Relaxed structures from a DFT study of the aqueous cleavage of the Si-Si bond of SiH3-SiH3 (a cluster model of silicon) by HF with HCl; 3 further explicit waters, its parts already together

They can include metastable forms and fragments. Learned potentials proposed many of the starting structures.

The reactants' complex (1 Cl, 1 F, 14 H, 3 O and 2 Si atoms, singlet), relaxed in B3LYP-D4 in a continuum of water:
21
pbc="F F F"
Si -0.636 1.537 -1.293
Si -2.469 0.117 -1.693
F 2.718 0.243 1.853
Cl 0.531 -1.896 -1.312
O 2.89 -0.213 -0.458
O 0.309 0.115 2.641
O -0.691 -1.791 1.47
H 0.415 1.388 -2.331
H -1.095 2.956 -1.323
H -0.039 1.293 0.043
H -2.295 -0.667 -2.942
H -2.696 -0.815 -0.559
H -3.706 0.935 -1.848
H 1.272 0.188 2.337
H 2.101 -0.755 -0.763
H 2.791 0.045 0.787
H 2.858 0.615 -0.967
H -0.138 0.934 2.361
H -0.16 -0.729 2.102
H -0.311 -1.843 0.545
H -1.646 -1.657 1.351

The products' complex (1 Cl, 1 F, 14 H, 3 O and 2 Si atoms, singlet), relaxed in B3LYP-D4 in a continuum of water:
21
pbc="F F F"
Si 1.549 1.112 1.77
Si -0.364 1.906 -1.817
F 1.825 2.729 1.553
Cl 0.997 -1.854 2.108
O -1.88 -1.029 1.292
O 0.948 -1.94 -0.987
O -1.488 -1.388 -1.159
H 0.135 1.057 2.176
H 1.841 0.538 0.447
H 2.505 0.735 2.827
H 0.231 3.263 -1.909
H -0.816 1.664 -0.427
H 0.655 0.897 -2.195
H -0.989 -1.275 1.657
H -1.522 1.813 -2.739
H -1.994 -2.159 -1.472
H -1.985 -0.086 1.497
H 1.071 -1.932 -0.001
H 1.471 -1.189 -1.315
H -0.46 -1.64 -1.16
H -1.728 -1.222 -0.146
